Relaxed point defects in Mg2CuAlSe4 (Pmn21)

Each is one defect in a periodic cell, named by the atoms that it adds and removes. Nearby atoms may have rearranged, and its site needn't be the most stable one. Unless it was free, the lattice is the bulk crystal's, which may come from another functional.

Se in place of one Mg atom (Al6Cu6Mg11Se25, charge +2), relaxed in r2SCAN:
48
Lattice="0 7.0465 -6.6775 8.1409 0 -6.6775 -8.1409 -7.0465 -6.6775" pbc="T T T"
Se -0.013 -1.043 -17.593
Se 2.057 2.267 -17.325
Al -0.037 1.154 -16.701
Se -4.053 0.987 -14.34
Se 0.002 1.134 -14.314
Se 4.041 1.029 -14.246
Se -2.06 -2.232 -14.124
Se 2.009 -2.157 -14.115
Se 6.076 4.771 -14.108
Cu -0.014 -1.09 -13.368
Mg -2.054 -4.698 -13.335
Al -4.114 -1.252 -13.336
Mg -2.039 2.329 -13.312
Mg 2.04 2.331 -13.311
Se -4.072 -1.113 -10.96
Se 4.085 -1.123 -10.953
Se 4.062 5.916 -10.965
Se -0.006 -1.034 -10.924
Se -2.005 -4.757 -10.767
Se -2.018 2.267 -10.757
Se 2.017 2.262 -10.754
Se 6.138 2.263 -10.758
Mg -6.12 -2.324 -10.089
Cu -4.058 -5.934 -10.049
Mg -2.016 -2.29 -10.005
Mg 2.028 -2.225 -9.979
Cu -4.061 1.139 -9.975
Cu 4.074 1.132 -10.023
Al 0.006 1.182 -10.021
Mg 2.028 4.718 -10.017
Mg 6.097 4.726 -10.032
Se -8.127 -6.033 -7.638
Se 4.115 1.041 -7.589
Se -0.009 1.104 -7.631
Se -2.054 -2.286 -7.432
Se 2.065 -2.271 -7.421
Se 2.037 4.741 -7.428
Se -6.13 -4.667 -6.71
Al 4.072 -1.165 -6.685
Cu 0.01 -1.13 -6.681
Mg -2.036 2.3 -6.671
Mg 2.052 2.263 -6.708
Cu -0.029 5.857 -6.681
Al -3.996 -1.163 -6.639
Se 0.002 -1.062 -4.244
Se 2.039 2.263 -4.107
Al 0.023 1.166 -3.448
Mg -2.02 -2.316 -3.327

Se in place of one Mg atom (Al6Cu6Mg11Se25, charge -2), relaxed in r2SCAN:
48
Lattice="0 7.0465 -6.6775 8.1409 0 -6.6775 -8.1409 -7.0465 -6.6775" pbc="T T T"
Se 0.054 -1.092 -17.514
Se 2.054 2.221 -17.454
Al 0.092 1.202 -16.697
Se -0.103 1.421 -14.3
Se 0.945 -3.966 -14.246
Se -4.316 1.043 -14.198
Se 4.202 1.18 -14.195
Se 1.97 -1.508 -14.147
Se 6.148 4.724 -14.144
Se -2.1 -2.112 -14.035
Mg -1.582 -4.575 -13.416
Mg -2.305 2.261 -13.361
Mg 2.078 2.352 -13.391
Al -4.153 -1.118 -13.321
Cu -0.199 -0.742 -13.243
Se 4.158 5.828 -10.975
Se -4.205 -1.249 -10.903
Se -0.029 -1.078 -10.855
Se 4.107 -1.135 -10.923
Se -1.957 -4.836 -10.832
Se -2.034 2.2 -10.766
Se 2.042 2.221 -10.789
Se 6.222 2.252 -10.736
Mg 2.047 -2.418 -10.074
Mg -2.105 -2.378 -10.047
Cu -4.133 1.03 -9.973
Cu 4.134 1.112 -9.957
Al 0.005 1.155 -10.047
Mg 2.072 4.701 -10.038
Cu -3.96 -6.033 -9.904
Mg 6.211 4.711 -9.896
Mg -6.237 -2.605 -9.792
Se 0.071 1.085 -7.65
Se 2.158 -2.218 -7.475
Se 4.316 1.077 -7.535
Se 2.107 4.62 -7.469
Se -2.143 -2.299 -7.448
Cu -0.015 -1.214 -6.79
Al 4.18 -1.154 -6.698
Mg 2.188 2.188 -6.737
Al -4.031 -1.049 -6.643
Mg -1.894 2.336 -6.612
Cu 0.091 5.629 -6.552
Se 0.023 -1.174 -4.357
Se 2.092 2.086 -4.199
Mg -1.994 -2.38 -3.37
Al 0.078 1.045 -3.402
Se -0.033 0.676 -1.088

Se in place of one Mg atom (Al6Cu6Mg11Se25, charge +1, atomic moments summing to 0.7 μB), relaxed in r2SCAN:
48
Lattice="0 7.0465 -6.6775 8.1409 0 -6.6775 -8.1409 -7.0465 -6.6775" pbc="T T T"
Se 0.004 -1.024 -17.592
Se 2.079 2.262 -17.328
Al -0.019 1.181 -16.68
Se -4.094 0.978 -14.301
Se 4.059 1.053 -14.259
Se -0.019 1.19 -14.295
Se 2.023 -2.026 -14.168
Se -2.014 -2.286 -14.114
Se 6.088 4.75 -14.121
Mg -1.998 -4.753 -13.358
Al -4.051 -1.209 -13.393
Cu -0.038 -1.034 -13.36
Mg -2.135 2.281 -13.341
Mg 2.044 2.329 -13.314
Se 1.499 -4.328 -13.197
Se -4.05 -1.137 -10.991
Se 4.093 -1.123 -10.962
Se 4.082 5.891 -10.968
Se 0.005 -1.041 -10.916
Se -2.005 -4.777 -10.776
Se -1.999 2.265 -10.769
Se 2.033 2.255 -10.752
Se 6.161 2.268 -10.771
Mg -6.1 -2.325 -10.111
Cu -4.053 -5.962 -9.991
Mg -2.017 -2.31 -10.013
Mg 2.04 -2.248 -9.976
Cu -4.025 1.094 -10.003
Cu 4.106 1.133 -10.015
Al 0.014 1.177 -10.025
Mg 2.037 4.716 -10.008
Mg 6.132 4.731 -10.009
Se 4.112 1.026 -7.579
Se 0.001 1.101 -7.634
Se -2.059 -2.301 -7.435
Se 2.078 -2.271 -7.419
Se 2.091 4.708 -7.433
Al 4.092 -1.181 -6.686
Al -3.991 -1.147 -6.66
Cu 0 -1.146 -6.7
Mg -2.027 2.299 -6.676
Mg 2.064 2.251 -6.695
Cu 0.025 5.778 -6.675
Se 0.014 -1.075 -4.265
Se 2.038 2.252 -4.106
Al 0.028 1.145 -3.421
Mg -2.009 -2.323 -3.341
Se -0.026 0.934 -0.993

Se in place of one Mg atom (Al6Cu6Mg11Se25, charge -1, atomic moments summing to 0.7 μB), relaxed in r2SCAN:
48
Lattice="0 7.0465 -6.6775 8.1409 0 -6.6775 -8.1409 -7.0465 -6.6775" pbc="T T T"
Se 0.03 -1.077 -17.531
Se 2.054 2.215 -17.431
Al 0.091 1.195 -16.685
Se -0.083 1.218 -14.272
Se 0.82 -3.868 -14.153
Se 2.147 -1.613 -14.193
Se -4.333 1.113 -14.182
Se 4.219 1.161 -14.203
Se -2.177 -2.172 -14.063
Se 6.156 4.762 -14.137
Cu -0.065 -1.077 -13.393
Mg -2.249 2.253 -13.373
Mg 2.071 2.31 -13.406
Mg -1.854 -4.65 -13.33
Al -4.185 -1.059 -13.327
Se 4.138 5.858 -10.971
Se -4.156 -1.211 -10.926
Se 0.014 -1.096 -10.907
Se 4.133 -1.139 -10.904
Se -1.98 -4.826 -10.756
Se -2.012 2.188 -10.779
Se 2.054 2.221 -10.804
Se 6.194 2.258 -10.753
Mg 2.064 -2.423 -10.06
Al 0.028 1.141 -10.07
Mg -2.063 -2.344 -10.043
Cu -4.115 1.052 -9.975
Cu 4.127 1.124 -9.972
Mg 2.077 4.691 -10.043
Cu -3.994 -6.022 -9.878
Mg -6.196 -2.51 -9.909
Mg 6.18 4.711 -9.935
Se 0.07 1.086 -7.667
Se 2.147 -2.26 -7.466
Se 4.213 1.053 -7.54
Se 2.082 4.675 -7.464
Se -2.047 -2.306 -7.442
Cu 0.04 -1.184 -6.753
Al 4.148 -1.178 -6.688
Mg 2.13 2.232 -6.701
Al -3.888 -1.037 -6.598
Mg -1.888 2.355 -6.637
Cu 0.08 5.735 -6.588
Se 0.031 -1.148 -4.317
Se 2.065 2.131 -4.151
Mg -1.975 -2.402 -3.363
Al 0.041 1.072 -3.411
Se -0.072 0.813 -1.045

Se in place of one Al atom (Al5Cu6Mg12Se25, charge +1), relaxed in r2SCAN:
48
Lattice="0 7.0465 -6.6775 8.1409 0 -6.6775 -8.1409 -7.0465 -6.6775" pbc="T T T"
Se -0.018 -1.122 -17.737
Se 0.025 1.275 -16.706
Se -0.002 -5.926 -14.291
Se -4.073 1.016 -14.267
Se 4.077 1.032 -14.25
Se -2.052 -2.274 -14.111
Se 2.054 -2.265 -14.123
Se -0.004 1.088 -14.112
Se 6.062 4.747 -14.112
Mg -2.069 -4.743 -13.389
Al -4.069 -1.191 -13.366
Cu 0 -1.157 -13.3
Mg -2.103 2.336 -13.334
Mg 2.097 2.332 -13.308
Se -4.077 -1.12 -10.971
Se 4.09 -1.102 -10.974
Se 4.058 5.912 -10.965
Se 0.01 -1.056 -10.887
Se -2.234 -4.723 -10.783
Se 2.282 -4.681 -10.812
Se -1.971 2.272 -10.776
Se 6.129 2.277 -10.766
Se 2.032 2.273 -10.746
Cu -4.173 -5.933 -10.032
Mg -6.105 -2.313 -10.018
Mg -2.043 -2.26 -9.976
Mg 2.072 -2.241 -9.964
Cu -3.977 1.131 -10.01
Cu 4.086 1.138 -10.008
Al 0.032 1.178 -10.017
Mg 2.015 4.738 -10.008
Mg 6.086 4.727 -10.006
Se 4.061 1.018 -7.576
Se 0 1.11 -7.63
Se -2.058 -2.271 -7.417
Se 2.043 -2.273 -7.404
Se 2.074 4.749 -7.429
Cu -0.006 5.872 -6.768
Mg -6.08 -4.731 -6.725
Al -4.073 -1.181 -6.685
Al 4.062 -1.191 -6.681
Cu -0.01 -1.121 -6.653
Mg -2.033 2.287 -6.664
Mg 2.037 2.284 -6.678
Se -0.007 -1.037 -4.221
Se 1.969 2.279 -4.099
Mg -2.027 -2.309 -3.335
Al -0.02 1.174 -3.336

Cu in place of one Se atom (Al6Cu7Mg12Se23, charge +1), loosely relaxed in r2SCAN:
48
Lattice="0 7.0465 -6.6775 8.1409 0 -6.6775 -8.1409 -7.0465 -6.6775" pbc="T T T"
Se 0.019 -1.028 -17.569
Al 0.018 1.215 -16.738
Se 0.007 -5.942 -14.264
Se -4.046 1.039 -14.272
Se 4.058 1.079 -14.286
Se 0.002 1.16 -14.334
Se -2.075 -2.314 -14.098
Se 2.115 -2.299 -14.098
Cu 0.008 -1.198 -14.052
Se 6.041 4.766 -14.095
Al -4.074 -1.163 -13.364
Mg -2.04 2.339 -13.385
Mg 2.03 2.332 -13.368
Mg -2.047 -4.788 -13.345
Se -4.012 -1.129 -10.97
Se 4.041 -1.129 -10.994
Se 4.032 5.908 -10.97
Se -1.998 -4.732 -10.772
Se 2.024 -4.728 -10.78
Se -1.964 2.199 -10.809
Se 1.979 2.179 -10.793
Se 6.13 2.274 -10.722
Mg 1.888 -2.224 -10.159
Mg -1.867 -2.226 -10.146
Cu -4.048 -5.925 -10.038
Mg -6.073 -2.309 -10.015
Cu -4.049 1.129 -10.048
Al -0.001 1.054 -10
Cu 4.076 1.125 -10.027
Mg 2.031 4.656 -9.981
Mg 6.108 4.753 -10.022
Cu 0.013 -1.01 -8.805
Se 4.054 1.036 -7.585
Se -2.007 -2.212 -7.478
Se 1.993 -2.237 -7.482
Se -0.005 1.198 -7.534
Se 2.065 4.765 -7.405
Mg -6.08 -4.777 -6.674
Al 4.037 -1.165 -6.691
Al -4.043 -1.117 -6.708
Cu -0.017 5.891 -6.659
Mg -2.1 2.332 -6.606
Mg 2.093 2.326 -6.601
Cu 0.002 -1.084 -6.411
Se -0.033 -1.081 -4.076
Se 2.01 2.264 -4.041
Mg -2.1 -2.386 -3.312
Al -0.002 1.183 -3.296

Cu in place of one Se atom (Al6Cu7Mg12Se23, charge +3), loosely relaxed in r2SCAN:
48
Lattice="0 7.0465 -6.6775 8.1409 0 -6.6775 -8.1409 -7.0465 -6.6775" pbc="T T T"
Se -0.097 -0.969 -17.646
Al -0.947 0.891 -16.55
Cu 1.921 0.076 -14.616
Se -0.068 1.333 -14.404
Se -3.876 1.036 -14.271
Se 4.06 1.058 -14.252
Se -2.03 -2.237 -14.179
Se 2.047 -2.241 -14.145
Se 6.065 4.778 -14.045
Mg -2.026 -4.721 -13.586
Al -4.043 -1.188 -13.41
Cu -0.11 -0.971 -13.411
Mg 2.074 2.491 -13.297
Mg -2.082 2.469 -13.215
Se -2.091 -4.511 -11.012
Se 4.133 -1.22 -11.04
Se -4.125 -1.06 -11.021
Se -0.047 -0.881 -10.99
Se 4.079 5.943 -10.914
Se 6.078 2.189 -10.784
Se 2.04 2.292 -10.764
Se -2.011 2.429 -10.702
Mg -6.178 -2.216 -10.125
Cu 4.023 0.98 -10.055
Mg 6.085 4.628 -10.08
Cu -3.71 -5.956 -10.002
Mg -2.035 -2.137 -10.015
Al -0.027 1.315 -10.036
Mg 2.033 4.752 -9.953
Cu -3.58 0.888 -9.859
Mg 2.062 -1.252 -9.703
Mg -5.989 -4.76 -7.955
Se -8.123 -5.986 -7.654
Se 4.049 1.024 -7.623
Se 0.04 1.171 -7.64
Se -1.997 -2.217 -7.473
Se 2.077 -2.183 -7.387
Se 2.07 4.774 -7.372
Al -4.005 -1.22 -6.72
Cu 0.019 -1.051 -6.667
Mg -1.977 2.343 -6.651
Cu -0.013 5.863 -6.736
Al 4.098 -1.135 -6.617
Mg 2.086 2.317 -6.635
Se 0.037 -1.062 -4.262
Se 2.024 2.279 -3.981
Al -0.06 1.116 -3.367
Mg -1.977 -2.191 -3.223

Cu in place of one Se atom (Al6Cu7Mg12Se23, charge -1), loosely relaxed in r2SCAN:
48
Lattice="0 7.0465 -6.6775 8.1409 0 -6.6775 -8.1409 -7.0465 -6.6775" pbc="T T T"
Se 0.038 -1.013 -17.618
Al 0.022 1.254 -16.803
Se -0.021 1.173 -14.434
Se 0.019 -5.927 -14.252
Se -4.067 1.065 -14.254
Se 4.076 1.051 -14.3
Se -2.036 -2.232 -14.103
Se 6.042 4.72 -14.071
Se 1.959 -2.162 -14.024
Mg -2.059 -4.733 -13.387
Al -4.076 -1.159 -13.359
Mg 2.029 2.276 -13.39
Mg -2.02 2.396 -13.414
Cu -0.297 -0.863 -12.918
Se -3.992 -1.171 -10.969
Se 4.056 -1.206 -10.971
Al -0.026 0.434 -10.938
Se -1.902 2.155 -10.861
Se 4.028 5.904 -10.913
Se 2.046 -4.685 -10.788
Se -1.978 -4.643 -10.819
Se 1.929 2.042 -10.844
Se 6.106 2.27 -10.665
Mg -1.557 -2.024 -10.491
Cu -3.983 1.125 -10.096
Cu -4.003 -5.888 -10.02
Mg 1.835 -2.177 -10.04
Cu 4.026 1.061 -10.03
Mg 2.007 4.519 -10.027
Mg 6.145 4.782 -10.014
Mg -6.076 -2.253 -9.932
Cu 0.045 -0.781 -8.819
Se -2.043 -2.191 -7.556
Se 4.053 1.013 -7.557
Se -0.007 1.184 -7.45
Se 2.024 -2.263 -7.36
Se 2.087 4.733 -7.435
Mg -6.08 -4.658 -6.692
Al -4.059 -1.168 -6.713
Cu -0.009 5.865 -6.71
Al 4.052 -1.198 -6.643
Mg -2.067 2.254 -6.575
Mg 2.04 2.283 -6.581
Cu -0.024 -1.053 -6.403
Se -0.03 -1.105 -4.038
Se 2.014 2.303 -3.998
Mg -2.076 -2.488 -3.308
Al 0.003 1.176 -3.292

Cu in place of one Se atom (Al6Cu7Mg12Se23, charge -3), loosely relaxed in r2SCAN:
48
Lattice="0 7.0465 -6.6775 8.1409 0 -6.6775 -8.1409 -7.0465 -6.6775" pbc="T T T"
Se -0.071 -1.086 -17.892
Al -0.374 1.12 -16.729
Mg 1.609 -0.77 -15.866
Cu -0.064 0.746 -14.53
Se -3.985 1.013 -14.266
Se -2.024 -2.206 -14.157
Se 3.992 1.011 -14.207
Se 6.005 4.708 -14.203
Mg -2.113 -4.687 -13.54
Mg -1.695 2.263 -13.487
Al -4.046 -1.179 -13.35
Mg 1.581 1.912 -13.267
Cu 0.914 -0.724 -13.099
Se -2.259 -4.697 -11.018
Se -4.232 -1.178 -10.951
Se 4.059 5.878 -11.012
Se 4.04 -1.174 -10.922
Se 1.877 -4.856 -10.8
Se -0.01 -1.11 -10.812
Se -2.072 2.194 -10.781
Se 6.095 2.259 -10.802
Se 1.994 2.245 -10.695
Mg 2.021 4.714 -10.067
Mg 6.176 4.786 -10.053
Cu -4.22 -5.899 -10.045
Mg 1.999 -2.446 -9.971
Mg -2.156 -2.335 -10.03
Cu -4.182 1.036 -9.981
Al -0.039 1.149 -10.025
Cu 4.074 1.114 -10.008
Se 8.096 1.089 -7.72
Se 3.998 0.961 -7.592
Se -0.016 1.123 -7.61
Se 2.121 4.729 -7.515
Se -5.843 -2.535 -7.411
Se 2.031 -2.471 -7.397
Se -2.014 -2.251 -7.435
Cu 0.007 5.806 -6.883
Mg -6.071 -4.934 -6.66
Al 3.997 -1.277 -6.726
Al -4.02 -1.229 -6.653
Cu 0.067 -1.17 -6.711
Mg -2.107 2.269 -6.705
Mg 2.014 2.31 -6.623
Se -0.037 -1.082 -4.254
Se 1.948 2.333 -4.102
Mg -2.05 -2.401 -3.403
Al 0.027 1.19 -3.44

Cu in place of one Se atom (Al6Cu7Mg12Se23, charge +2, atomic moments summing to 0.5 μB), loosely relaxed in r2SCAN:
48
Lattice="0 7.0465 -6.6775 8.1409 0 -6.6775 -8.1409 -7.0465 -6.6775" pbc="T T T"
Se -0.014 -0.97 -17.684
Al -1.333 0.583 -16.361
Cu 1.917 0.103 -14.659
Se 0.027 1.47 -14.492
Se -1.977 -2.192 -14.172
Se 2.058 -2.22 -14.157
Se 4.091 1.04 -14.239
Se -3.933 1.093 -14.171
Se 6.076 4.782 -14.061
Mg -2.013 -4.676 -13.492
Cu -0.102 -0.79 -13.451
Al -4.011 -1.167 -13.405
Mg 2.093 2.476 -13.284
Mg -1.988 2.434 -13.238
Se -2.121 -4.604 -10.975
Se 4.112 -1.246 -11.045
Se -4.072 -1.102 -11.01
Se -0.045 -0.87 -11.002
Se 4.078 5.923 -10.929
Se 6.05 2.214 -10.789
Se 2.042 2.284 -10.752
Se -2.025 2.425 -10.714
Mg -1.991 -2.258 -10.057
Mg -6.17 -2.213 -10.142
Cu 4.028 0.966 -10.053
Mg 6.169 4.684 -10.1
Al -0.046 1.318 -10.046
Mg 2.04 4.753 -9.972
Cu -3.88 -5.95 -9.934
Cu -3.577 0.857 -9.856
Mg 2.059 -1.159 -9.675
Mg -6.035 -4.745 -7.931
Se 8.118 1.052 -7.679
Se 4.073 1.036 -7.621
Se 0.057 1.179 -7.641
Se -1.98 -2.233 -7.492
Se 2.102 -2.19 -7.404
Se 2.116 4.779 -7.407
Al -3.988 -1.235 -6.734
Cu 0.031 -1.06 -6.702
Mg -1.966 2.354 -6.657
Cu 0.028 5.849 -6.73
Al 4.103 -1.131 -6.623
Mg 2.111 2.334 -6.632
Se 0.026 -1.063 -4.278
Se 1.994 2.269 -3.982
Al -0.09 1.123 -3.384
Mg -1.987 -2.19 -3.234

Cu in place of one Se atom (Al6Cu7Mg12Se23, charge -2, atomic moments summing to 0.4 μB), loosely relaxed in r2SCAN:
48
Lattice="0 7.0465 -6.6775 8.1409 0 -6.6775 -8.1409 -7.0465 -6.6775" pbc="T T T"
Se 0.057 -1.03 -17.6
Al 0.04 1.251 -16.79
Se -0.004 1.138 -14.413
Se 0.043 -5.912 -14.259
Se -4.041 1.057 -14.255
Se 4.091 1.058 -14.283
Se -2.017 -2.248 -14.11
Se 2.037 -2.19 -14.074
Se 6.065 4.75 -14.067
Mg -2.042 -4.742 -13.379
Al -4.041 -1.163 -13.357
Mg 2.036 2.295 -13.381
Mg -1.995 2.408 -13.408
Cu -0.211 -0.918 -12.845
Se -3.916 -1.196 -10.977
Se 3.957 -1.183 -10.956
Al -0.161 0.451 -10.861
Se -1.98 2.268 -10.868
Se 4.02 5.87 -10.922
Se -1.994 -4.705 -10.816
Se 2.077 -4.741 -10.786
Se 1.878 2.057 -10.834
Se 6.098 2.265 -10.66
Mg -1.417 -2.07 -10.638
Mg 1.593 -2.147 -10.214
Cu -3.985 1.114 -10.099
Cu -4 -5.93 -10.018
Mg -6.012 -2.249 -9.959
Cu 3.983 1.088 -10.035
Mg 1.992 4.504 -10.031
Mg 6.148 4.772 -10.017
Cu -0.197 -0.765 -8.796
Se -2.018 -2.178 -7.521
Se 4.066 1.013 -7.548
Se 2.041 -2.272 -7.417
Se 0.019 1.205 -7.368
Se 2.112 4.74 -7.433
Mg -6.049 -4.662 -6.671
Al -4.031 -1.162 -6.69
Al 4.032 -1.219 -6.659
Cu 0.023 5.883 -6.694
Mg -2.05 2.28 -6.579
Mg 2.066 2.296 -6.564
Cu 0.008 -1.071 -6.394
Se -0.035 -1.095 -4.023
Se 2.04 2.298 -3.986
Mg -2.146 -2.405 -3.317
Al 0.014 1.186 -3.303

Cu in place of one Mg atom (Al6Cu7Mg11Se24, charge -1), relaxed in r2SCAN:
48
Lattice="0 7.0465 -6.6775 8.1409 0 -6.6775 -8.1409 -7.0465 -6.6775" pbc="T T T"
Se 0.013 -1.045 -17.594
Al 0.048 1.195 -16.727
Se 0.106 -5.856 -14.27
Se -0.019 1.125 -14.316
Se 4.06 1.017 -14.246
Se -4.182 1.082 -14.21
Se 2.056 -2.383 -14.067
Se -2.076 -2.259 -14.105
Se 6.085 4.764 -14.114
Mg -1.974 -4.741 -13.362
Cu 0.034 -1.154 -13.38
Al -4.094 -1.132 -13.374
Mg -2.115 2.283 -13.384
Mg 2.026 2.302 -13.373
Se -4.079 -1.137 -10.964
Se 4.064 -1.126 -10.971
Se 4.075 5.923 -10.975
Se 2.022 -4.786 -10.852
Se -0.001 -1.04 -10.917
Se -2.002 -4.787 -10.774
Se -2.012 2.265 -10.78
Se 2.01 2.281 -10.781
Se 6.144 2.274 -10.759
Mg 2.027 -2.364 -10.054
Cu -4.057 -5.913 -9.951
Mg -6.111 -2.322 -9.952
Mg -2.031 -2.321 -10.021
Cu -4.098 1.132 -10.023
Cu 4.078 1.13 -10.017
Al 0 1.179 -10.036
Mg 6.127 4.749 -10.002
Mg 2.029 4.75 -10.012
Se 4.094 1.039 -7.571
Se 0.006 1.134 -7.635
Se -2.063 -2.278 -7.435
Se 2.058 -2.273 -7.449
Se 2.051 4.769 -7.44
Al -4.12 -1.228 -6.702
Al 4.072 -1.186 -6.696
Cu -0.007 -1.122 -6.674
Mg -2.054 2.292 -6.664
Mg 2.06 2.314 -6.672
Cu 0 5.971 -6.706
Cu -6.092 -4.721 -6.623
Se -0.005 -1.024 -4.226
Se 2.025 2.272 -4.104
Mg -2.032 -2.314 -3.346
Al 0.03 1.195 -3.287

Cu in place of one Al atom (Al5Cu7Mg12Se24, charge -2), relaxed in r2SCAN:
48
Lattice="0 7.0465 -6.6775 8.1409 0 -6.6775 -8.1409 -7.0465 -6.6775" pbc="T T T"
Se 0 -1.042 -17.618
Cu 0.011 1.219 -16.699
Se -0.002 -5.926 -14.295
Se -4.085 1.027 -14.262
Se 4.068 1.038 -14.252
Se -0.005 1.124 -14.274
Se -2.049 -2.282 -14.114
Se 2.051 -2.275 -14.127
Se 6.062 4.76 -14.141
Al -4.045 -1.178 -13.358
Mg -2.004 2.259 -13.369
Mg 1.977 2.269 -13.366
Mg -2.04 -4.73 -13.259
Cu -0.002 -1.062 -13.308
Se -4.059 -1.105 -10.965
Se 4.062 -1.106 -10.975
Se 4.076 5.907 -10.971
Se 0.003 -1.063 -10.852
Se -2.056 -4.773 -10.768
Se 2.059 -4.758 -10.779
Se -1.979 2.275 -10.763
Se 2.028 2.28 -10.758
Se 6.115 2.282 -10.766
Mg -6.168 -2.253 -10.054
Cu -4.057 -5.885 -10.038
Mg -2.054 -2.393 -10.034
Mg 2.044 -2.389 -10.034
Cu 4.08 1.133 -10.002
Cu -4.078 1.183 -10.048
Al 0.02 1.17 -10.033
Mg 2.037 4.745 -10.02
Mg 6.195 4.788 -10.028
Se 4.078 1.029 -7.566
Se 0.01 1.143 -7.621
Se 2.086 4.76 -7.451
Se -2.072 -2.282 -7.421
Se 2.053 -2.277 -7.424
Al -4.09 -1.189 -6.704
Al 4.06 -1.195 -6.683
Cu -0.014 -1.12 -6.673
Mg -2.057 2.306 -6.671
Mg 2.06 2.315 -6.653
Mg -6.086 -4.733 -6.599
Cu 0.006 5.878 -6.642
Se -0.008 -1.024 -4.221
Se 1.994 2.277 -4.085
Mg -2.047 -2.315 -3.362
Al -0.009 1.209 -3.323

Cu in place of one Al atom (Al5Cu7Mg12Se24, charge -1, atomic moments summing to 0.8 μB), relaxed in r2SCAN:
48
Lattice="0 7.0465 -6.6775 8.1409 0 -6.6775 -8.1409 -7.0465 -6.6775" pbc="T T T"
Se 0.022 -1.02 -17.641
Se 2.044 2.241 -17.423
Cu -0.018 1.208 -16.694
Se -0.009 -5.932 -14.303
Se -4.075 1.034 -14.257
Se 0.012 1.161 -14.277
Se 4.073 1.028 -14.247
Se -2.033 -2.273 -14.114
Se 2.051 -2.291 -14.111
Se 6.067 4.756 -14.136
Al -4.046 -1.181 -13.364
Mg -2.014 2.285 -13.361
Mg -2.049 -4.742 -13.284
Cu 0.012 -1.049 -13.337
Mg 2.019 2.285 -13.337
Se -4.057 -1.109 -10.969
Se 4.046 -1.13 -10.97
Se 4.073 5.912 -10.976
Se -0.005 -1.05 -10.884
Se -2.068 -4.77 -10.768
Se -1.99 2.277 -10.763
Se 6.116 2.291 -10.762
Se 2.023 2.276 -10.749
Cu -4.069 -5.899 -10.033
Mg -2.054 -2.373 -10.02
Mg 2.019 -2.383 -10.014
Mg -6.149 -2.259 -10.041
Cu 4.084 1.121 -10.015
Cu -4.066 1.176 -10.042
Al 0.015 1.174 -10.021
Mg 2.033 4.745 -10.016
Mg 6.183 4.798 -10.034
Se 4.073 1.03 -7.577
Se 0.007 1.133 -7.62
Se -2.064 -2.277 -7.421
Se 2.056 -2.28 -7.42
Se 2.088 4.761 -7.446
Al -4.083 -1.195 -6.695
Al 4.065 -1.189 -6.692
Cu -0.007 -1.123 -6.674
Mg -2.051 2.302 -6.666
Mg 2.055 2.31 -6.661
Cu -0.003 5.886 -6.657
Mg -6.1 -4.763 -6.609
Se -0.005 -1.023 -4.227
Se 1.995 2.291 -4.087
Mg -2.039 -2.305 -3.356
Al -0.008 1.205 -3.336

Mg in place of one Se atom (Al6Cu6Mg13Se23, charge +2), relaxed in r2SCAN:
48
Lattice="0 7.0465 -6.6775 8.1409 0 -6.6775 -8.1409 -7.0465 -6.6775" pbc="T T T"
Se 0.07 -0.993 -17.589
Al 0.146 1.306 -16.828
Se -0.02 1.096 -14.391
Se 4.021 0.949 -14.203
Se -4.165 0.992 -14.226
Se -2.047 -2.306 -14.086
Se 6.137 4.649 -14.088
Se 1.985 -2.417 -14.043
Mg -2.097 2.272 -13.508
Mg -2.09 -4.778 -13.368
Al -4.066 -1.228 -13.358
Cu 0.018 -1.119 -13.35
Mg 1.956 2.142 -13.271
Se 4.074 5.845 -10.953
Se 3.876 -1.416 -10.917
Se -4.084 -1.154 -10.948
Se 0.028 -1.004 -10.89
Se -2.159 2.402 -10.877
Se -2.025 -4.837 -10.787
Se 1.955 2.169 -10.718
Se 6.131 2.215 -10.75
Mg -2.009 -2.36 -10.058
Al -0.239 1.24 -10.149
Cu -4.09 -5.982 -9.995
Mg 2.431 -3.68 -10.049
Mg -6.128 -2.348 -9.965
Cu 4.217 0.912 -10.046
Mg 2.035 4.687 -9.973
Mg 6.18 4.758 -9.993
Cu -3.772 0.96 -9.886
Mg 1.989 -0.386 -9.21
Se 0.017 1.037 -7.72
Se 2.105 -2.453 -7.56
Se 3.976 0.856 -7.595
Se 8.067 1.018 -7.623
Se -2.094 -2.292 -7.459
Se 2.076 4.702 -7.42
Al -4.151 -1.325 -6.693
Cu -0.002 -1.217 -6.735
Mg -6.213 -4.888 -6.554
Al 4.128 -1.364 -6.639
Mg -2.051 2.194 -6.639
Mg 2.009 2.287 -6.627
Cu 0.038 5.835 -6.638
Se 0.039 -1.075 -4.29
Se 2.022 2.242 -4.077
Mg -1.999 -2.208 -3.292
Al 0.036 1.133 -3.339

Mg in place of one Se atom (Al6Cu6Mg13Se23, charge +4), loosely relaxed in r2SCAN:
48
Lattice="0 7.0465 -6.6775 8.1409 0 -6.6775 -8.1409 -7.0465 -6.6775" pbc="T T T"
Se -0.117 -0.673 -17.478
Al -1.524 0.889 -16.18
Mg 1.905 0.155 -15.808
Se 2.055 -2.106 -14.465
Se -3.634 1.03 -14.444
Se 0.024 1.307 -14.373
Se 3.971 1.097 -14.224
Se -1.951 -2.27 -14.144
Se 6.17 4.78 -13.961
Mg -1.894 -4.771 -13.509
Cu 0.033 -0.983 -13.462
Al -3.948 -1.173 -13.447
Mg 2.053 2.478 -13.181
Mg -1.948 2.572 -13.195
Se 4.017 -1.33 -11.068
Se -2.191 -4.479 -10.974
Se -4.195 -0.935 -11.041
Se -0.058 -0.894 -11.027
Se 4.111 5.843 -10.868
Mg -6.281 -2.395 -10.763
Se 6.083 2.136 -10.786
Se 2.065 2.259 -10.665
Se -2.009 2.447 -10.691
Cu -3.987 -5.937 -10.281
Cu 4.061 0.876 -10.062
Al -0.046 1.285 -10.054
Mg 6.173 4.574 -10.054
Mg -2.06 -2.108 -10.029
Mg 2.005 4.728 -9.874
Cu -3.586 0.951 -9.817
Mg 2.008 -1.139 -9.612
Mg -5.818 -4.646 -8.158
Se -7.93 -5.931 -7.656
Se 0.052 1.109 -7.659
Se 4.188 0.951 -7.625
Se -2.023 -2.148 -7.492
Se 2.111 -2.22 -7.355
Se 2.09 4.799 -7.24
Al -4.076 -1.203 -6.751
Mg 2.161 2.229 -6.812
Mg -1.969 2.295 -6.678
Al 4.136 -1.201 -6.586
Cu 0.045 -1.095 -6.644
Cu 0.016 5.984 -6.556
Se -0.004 -1.154 -4.229
Se 1.964 2.134 -4.151
Al -0.086 1.023 -3.356
Mg -2.064 -2.17 -3.16
